Relaxed structures: Zn3Cd2In2S8

Biaxial strain was applied to Zn3Cd2In2S8 in the (001) plane. Positive strain is tensile. Indices refer to the conventional cell of the ordered crystal (F222). On the tetragonal axes of the simpler crystal in which Zn and Cd aren't told apart, (001) is of the type {110}. The atoms and the rest of the lattice relaxed, so that the only stress is the imposed one.

Zn3Cd2In2S8 (F222), relaxed in HSE06 (our DFT code):
{"group": "F222", "cell": {"a": 11.028, "b": 11.191, "c": 11.396}, "sites": [["Cd", "8h", 0.25, 0.25, 0.5107], ["In", "8i", 0.25, 0.0105, 0.75], ["S", "16k", 0.1093, 0.1192, 0.6245], ["S", "16k", 0.1168, 0.1238, 0.1267], ["Zn", "4a", 0, 0, 0], ["Zn", "8j", 0.0119, 0.25, 0.75]]}

Zn3Cd2In2S8 (F222), relaxed in BEEF-vdW (VASP):
{"group": "F222", "cell": {"a": 11.157, "b": 11.318, "c": 11.521}, "sites": [["Cd", "8h", 0.25, 0.25, 0.5119], ["In", "8i", 0.25, 0.0102, 0.75], ["S", "16k", 0.1077, 0.1182, 0.6242], ["S", "16k", 0.1161, 0.1241, 0.1265], ["Zn", "4a", 0, 0, 0], ["Zn", "8j", 0.0134, 0.25, 0.75]]}

Zn3Cd2In2S8 (F222), relaxed in r2SCAN+SOC (our DFT code):
{"group": "F222", "cell": {"a": 10.983, "b": 11.154, "c": 11.339}, "sites": [["Cd", "8h", 0.25, 0.25, 0.5113], ["In", "8i", 0.25, 0.0105, 0.75], ["S", "16k", 0.1074, 0.1189, 0.6238], ["S", "16k", 0.1158, 0.1242, 0.1264], ["Zn", "4a", 0, 0, 0], ["Zn", "8j", 0.0121, 0.25, 0.75]]}

Zn3Cd2In2S8 (F222), relaxed in HSEsol (our DFT code):
{"group": "F222", "cell": {"a": 10.893, "b": 11.057, "c": 11.241}, "sites": [["Cd", "8h", 0.25, 0.25, 0.5113], ["In", "8i", 0.25, 0.0106, 0.75], ["S", "16k", 0.1076, 0.1183, 0.6231], ["S", "16k", 0.1165, 0.1243, 0.1265], ["Zn", "4a", 0, 0, 0], ["Zn", "8j", 0.0116, 0.25, 0.75]]}

Zn3Cd2In2S8 (F222), relaxed in LDA (CP2K):
{"group": "F222", "cell": {"a": 10.832, "b": 10.952, "c": 11.096}, "sites": [["Cd", "8h", 0.25, 0.25, 0.5136], ["In", "8i", 0.25, 0.0116, 0.75], ["S", "16k", 0.1032, 0.1161, 0.6207], ["S", "16k", 0.1151, 0.1251, 0.1261], ["Zn", "4a", 0, 0, 0], ["Zn", "8j", 0.0117, 0.25, 0.75]]}

Zn3Cd2In2S8 (F222), -1.2% biaxial strain in the (001) plane, relaxed in HSE06 (our DFT code):
{"group": "F222", "cell": {"a": 10.896, "b": 11.057, "c": 11.553}, "sites": [["Cd", "8h", 0.25, 0.25, 0.5109], ["In", "8i", 0.25, 0.0105, 0.75], ["S", "16k", 0.1083, 0.1186, 0.6247], ["S", "16k", 0.1168, 0.1241, 0.1265], ["Zn", "4a", 0, 0, 0], ["Zn", "8j", 0.0117, 0.25, 0.75]]}

Zn3Cd2In2S8 (F222), -1.2% biaxial strain in the (001) plane, relaxed in PBEsol (our DFT code):
{"group": "F222", "cell": {"a": 10.77, "b": 10.927, "c": 11.382}, "sites": [["Cd", "8h", 0.25, 0.25, 0.5128], ["In", "8i", 0.25, 0.0108, 0.75], ["S", "16k", 0.1044, 0.1169, 0.6221], ["S", "16k", 0.1156, 0.1255, 0.1258], ["Zn", "4a", 0, 0, 0], ["Zn", "8j", 0.0121, 0.25, 0.75]]}

Zn3Cd2In2S8 (F222), -1.2% biaxial strain in the (001) plane, relaxed in r2SCAN (our DFT code):
{"group": "F222", "cell": {"a": 10.853, "b": 11.022, "c": 11.504}, "sites": [["Cd", "8h", 0.25, 0.25, 0.5114], ["In", "8i", 0.25, 0.0106, 0.75], ["S", "16k", 0.1065, 0.1184, 0.6241], ["S", "16k", 0.1157, 0.1245, 0.1263], ["Zn", "4a", 0, 0, 0], ["Zn", "8j", 0.0119, 0.25, 0.75]]}

Zn3Cd2In2S8 (F222), -1.2% biaxial strain in the (001) plane, relaxed in r2SCAN+SOC (our DFT code):
{"group": "F222", "cell": {"a": 10.852, "b": 11.02, "c": 11.501}, "sites": [["Cd", "8h", 0.25, 0.25, 0.0114], ["In", "8i", 0.25, 0.0106, 0.25], ["S", "16k", 0.1065, 0.1184, 0.124], ["S", "16k", 0.1158, 0.1245, 0.6263], ["Zn", "4b", 0, 0, 0.5], ["Zn", "8j", 0.0119, 0.25, 0.25]]}

Zn3Cd2In2S8 (F222), -1.2% biaxial strain in the (001) plane, relaxed in HSEsol (our DFT code):
{"group": "F222", "cell": {"a": 10.763, "b": 10.925, "c": 11.4}, "sites": [["Cd", "8h", 0.25, 0.25, 0.5115], ["In", "8i", 0.25, 0.0106, 0.75], ["S", "16k", 0.1067, 0.1177, 0.6234], ["S", "16k", 0.1165, 0.1246, 0.1263], ["Zn", "4a", 0, 0, 0], ["Zn", "8j", 0.0115, 0.25, 0.75]]}

Zn3Cd2In2S8 (F222), -1.2% biaxial strain in the (001) plane, relaxed in LDA (CP2K):
{"group": "F222", "cell": {"a": 10.703, "b": 10.821, "c": 11.258}, "sites": [["Cd", "8h", 0.25, 0.25, 0.5136], ["In", "8i", 0.25, 0.0117, 0.75], ["S", "16k", 0.1023, 0.1155, 0.621], ["S", "16k", 0.1151, 0.1253, 0.126], ["Zn", "4a", 0, 0, 0], ["Zn", "8j", 0.0117, 0.25, 0.75]]}

Zn3Cd2In2S8 (F222), -2.4% biaxial strain in the (001) plane, relaxed in HSE06 (our DFT code):
{"group": "F222", "cell": {"a": 10.763, "b": 10.923, "c": 11.707}, "sites": [["Cd", "8h", 0.25, 0.25, 0.5111], ["In", "8i", 0.25, 0.0105, 0.75], ["S", "16k", 0.1074, 0.1181, 0.6249], ["S", "16k", 0.1168, 0.1244, 0.1264], ["Zn", "4a", 0, 0, 0], ["Zn", "8j", 0.0116, 0.25, 0.75]]}

Zn3Cd2In2S8 (F222), -2.4% biaxial strain in the (001) plane, relaxed in PBEsol (our DFT code):
{"group": "F222", "cell": {"a": 10.639, "b": 10.795, "c": 11.541}, "sites": [["Cd", "8h", 0.25, 0.25, 0.5129], ["In", "8i", 0.25, 0.0109, 0.75], ["S", "16k", 0.1035, 0.1164, 0.6223], ["S", "16k", 0.1156, 0.1258, 0.1257], ["Zn", "4a", 0, 0, 0], ["Zn", "8j", 0.012, 0.25, 0.75]]}

Zn3Cd2In2S8 (F222), -2.4% biaxial strain in the (001) plane, relaxed in r2SCAN (our DFT code):
{"group": "F222", "cell": {"a": 10.721, "b": 10.888, "c": 11.663}, "sites": [["Cd", "8h", 0.25, 0.25, 0.5114], ["In", "8i", 0.25, 0.0107, 0.75], ["S", "16k", 0.1056, 0.1179, 0.6243], ["S", "16k", 0.1158, 0.1247, 0.1262], ["Zn", "4a", 0, 0, 0], ["Zn", "8j", 0.0117, 0.25, 0.75]]}

Zn3Cd2In2S8 (F222), -2.4% biaxial strain in the (001) plane, relaxed in r2SCAN+SOC (our DFT code):
{"group": "F222", "cell": {"a": 10.72, "b": 10.886, "c": 11.66}, "sites": [["Cd", "8h", 0.25, 0.25, 0.5114], ["In", "8i", 0.25, 0.0107, 0.75], ["S", "16k", 0.1057, 0.1179, 0.6243], ["S", "16k", 0.1158, 0.1248, 0.1262], ["Zn", "4a", 0, 0, 0], ["Zn", "8j", 0.0117, 0.25, 0.75]]}

Zn3Cd2In2S8 (F222), -2.4% biaxial strain in the (001) plane, relaxed in HSEsol (our DFT code):
{"group": "F222", "cell": {"a": 10.632, "b": 10.792, "c": 11.557}, "sites": [["Cd", "8h", 0.25, 0.25, 0.5116], ["In", "8i", 0.25, 0.0107, 0.75], ["S", "16k", 0.1058, 0.1172, 0.6236], ["S", "16k", 0.1165, 0.1249, 0.1262], ["Zn", "4a", 0, 0, 0], ["Zn", "8j", 0.0113, 0.25, 0.75]]}

Zn3Cd2In2S8 (F222), -2.4% biaxial strain in the (001) plane, relaxed in LDA (CP2K):
{"group": "F222", "cell": {"a": 10.573, "b": 10.689, "c": 11.419}, "sites": [["Cd", "8h", 0.25, 0.25, 0.5136], ["In", "8i", 0.25, 0.0119, 0.75], ["S", "16k", 0.1014, 0.1151, 0.6212], ["S", "16k", 0.1152, 0.1256, 0.126], ["Zn", "4a", 0, 0, 0], ["Zn", "8j", 0.0116, 0.25, 0.75]]}

Zn3Cd2In2S8 (F222), -3.6% biaxial strain in the (001) plane, relaxed in HSE06 (our DFT code):
{"group": "F222", "cell": {"a": 10.631, "b": 10.788, "c": 11.859}, "sites": [["Cd", "8h", 0.25, 0.25, 0.5112], ["In", "8i", 0.25, 0.0106, 0.75], ["S", "16k", 0.1065, 0.1176, 0.6251], ["S", "16k", 0.1168, 0.1247, 0.1263], ["Zn", "4a", 0, 0, 0], ["Zn", "8j", 0.0114, 0.25, 0.75]]}

Zn3Cd2In2S8 (F222), -3.6% biaxial strain in the (001) plane, relaxed in PBEsol (our DFT code):
{"group": "F222", "cell": {"a": 10.509, "b": 10.662, "c": 11.697}, "sites": [["Cd", "8h", 0.25, 0.25, 0.5129], ["In", "8i", 0.25, 0.0111, 0.75], ["S", "16k", 0.1026, 0.1159, 0.6226], ["S", "16k", 0.1157, 0.126, 0.1256], ["Zn", "4a", 0, 0, 0], ["Zn", "8j", 0.012, 0.25, 0.75]]}

Zn3Cd2In2S8 (F222), -3.6% biaxial strain in the (001) plane, relaxed in r2SCAN (our DFT code):
{"group": "F222", "cell": {"a": 10.589, "b": 10.754, "c": 11.819}, "sites": [["Cd", "8h", 0.25, 0.25, 0.5114], ["In", "8i", 0.25, 0.0109, 0.75], ["S", "16k", 0.1048, 0.1175, 0.6245], ["S", "16k", 0.1158, 0.1249, 0.1261], ["Zn", "4a", 0, 0, 0], ["Zn", "8j", 0.0115, 0.25, 0.75]]}

Zn3Cd2In2S8 (F222), -3.6% biaxial strain in the (001) plane, relaxed in BEEF-vdW (VASP):
{"group": "F222", "cell": {"a": 10.755, "b": 10.911, "c": 11.988}, "sites": [["Cd", "8h", 0.25, 0.25, 0.0125], ["In", "8i", 0.25, 0.0101, 0.25], ["S", "16k", 0.1051, 0.1165, 0.125], ["S", "16k", 0.1161, 0.1251, 0.626], ["Zn", "4b", 0, 0, 0.5], ["Zn", "8j", 0.0129, 0.25, 0.25]]}

Zn3Cd2In2S8 (F222), -3.6% biaxial strain in the (001) plane, relaxed in r2SCAN+SOC (our DFT code):
{"group": "F222", "cell": {"a": 10.588, "b": 10.752, "c": 11.816}, "sites": [["Cd", "8h", 0.25, 0.25, 0.5114], ["In", "8i", 0.25, 0.0109, 0.75], ["S", "16k", 0.1048, 0.1175, 0.6245], ["S", "16k", 0.1158, 0.125, 0.1261], ["Zn", "4a", 0, 0, 0], ["Zn", "8j", 0.0115, 0.25, 0.75]]}

Zn3Cd2In2S8 (F222), -3.6% biaxial strain in the (001) plane, relaxed in HSEsol (our DFT code):
{"group": "F222", "cell": {"a": 10.502, "b": 10.66, "c": 11.711}, "sites": [["Cd", "8h", 0.25, 0.25, 0.5117], ["In", "8i", 0.25, 0.0109, 0.75], ["S", "16k", 0.1049, 0.1168, 0.6238], ["S", "16k", 0.1165, 0.1251, 0.1261], ["Zn", "4a", 0, 0, 0], ["Zn", "8j", 0.0112, 0.25, 0.75]]}

Zn3Cd2In2S8 (F222), -3.6% biaxial strain in the (001) plane, relaxed in LDA (CP2K):
{"group": "F222", "cell": {"a": 10.443, "b": 10.558, "c": 11.576}, "sites": [["Cd", "8h", 0.25, 0.25, 0.0134], ["In", "8i", 0.25, 0.0123, 0.25], ["S", "16k", 0.1006, 0.1146, 0.1215], ["S", "16k", 0.1152, 0.1257, 0.626], ["Zn", "4b", 0, 0, 0.5], ["Zn", "8j", 0.0115, 0.25, 0.25]]}

Zn3Cd2In2S8 (F222), -3.6% biaxial strain in the (001) plane, other dimensions held, relaxed in HSE06 (our DFT code):
{"group": "F222", "cell": {"a": 10.631, "b": 10.788, "c": 11.397}, "sites": [["Cd", "8h", 0.25, 0.25, 0.5124], ["In", "8i", 0.25, 0.0107, 0.75], ["S", "16k", 0.1045, 0.1154, 0.6217], ["S", "16k", 0.1163, 0.1253, 0.1264], ["Zn", "4a", 0, 0, 0], ["Zn", "8j", 0.0121, 0.25, 0.75]]}

Zn3Cd2In2S8 (F222), -3.6% biaxial strain in the (001) plane, other dimensions held, relaxed in PBEsol (our DFT code):
{"group": "F222", "cell": {"a": 10.509, "b": 10.662, "c": 11.22}, "sites": [["Cd", "8h", 0.25, 0.25, 0.0148], ["In", "8i", 0.25, 0.0114, 0.25], ["S", "16k", 0.1005, 0.1135, 0.1189], ["S", "16k", 0.1154, 0.1266, 0.6257], ["Zn", "4b", 0, 0, 0.5], ["Zn", "8j", 0.0129, 0.25, 0.25]]}

Zn3Cd2In2S8 (F222), -3.6% biaxial strain in the (001) plane, other dimensions held, relaxed in r2SCAN (our DFT code):
{"group": "F222", "cell": {"a": 10.589, "b": 10.754, "c": 11.342}, "sites": [["Cd", "8h", 0.25, 0.25, 0.013], ["In", "8i", 0.25, 0.0111, 0.25], ["S", "16k", 0.1028, 0.1153, 0.1211], ["S", "16k", 0.1155, 0.1255, 0.6262], ["Zn", "4b", 0, 0, 0.5], ["Zn", "8j", 0.0121, 0.25, 0.25]]}

Zn3Cd2In2S8 (F222), -3.6% biaxial strain in the (001) plane, other dimensions held, relaxed in r2SCAN+SOC (our DFT code):
{"group": "F222", "cell": {"a": 10.588, "b": 10.752, "c": 11.339}, "sites": [["Cd", "8h", 0.25, 0.25, 0.5129], ["In", "8i", 0.25, 0.0111, 0.75], ["S", "16k", 0.1028, 0.1153, 0.621], ["S", "16k", 0.1154, 0.1255, 0.1262], ["Zn", "4a", 0, 0, 0], ["Zn", "8j", 0.0122, 0.25, 0.75]]}

Zn3Cd2In2S8 (F222), -3.6% biaxial strain in the (001) plane, other dimensions held, relaxed in HSEsol (our DFT code):
{"group": "F222", "cell": {"a": 10.502, "b": 10.66, "c": 11.241}, "sites": [["Cd", "8h", 0.25, 0.25, 0.0131], ["In", "8i", 0.25, 0.011, 0.25], ["S", "16k", 0.1028, 0.1144, 0.1202], ["S", "16k", 0.116, 0.1258, 0.6262], ["Zn", "4b", 0, 0, 0.5], ["Zn", "8j", 0.0122, 0.25, 0.25]]}

Zn3Cd2In2S8 (F222), -3.6% biaxial strain in the (001) plane, other dimensions held, relaxed in LDA (CP2K):
{"group": "F222", "cell": {"a": 10.443, "b": 10.558, "c": 11.096}, "sites": [["Cd", "8h", 0.25, 0.25, 0.5158], ["In", "8i", 0.25, 0.0128, 0.75], ["S", "16k", 0.0984, 0.1124, 0.6178], ["S", "16k", 0.1154, 0.1263, 0.1259], ["Zn", "4a", 0, 0, 0], ["Zn", "8j", 0.012, 0.25, 0.75]]}
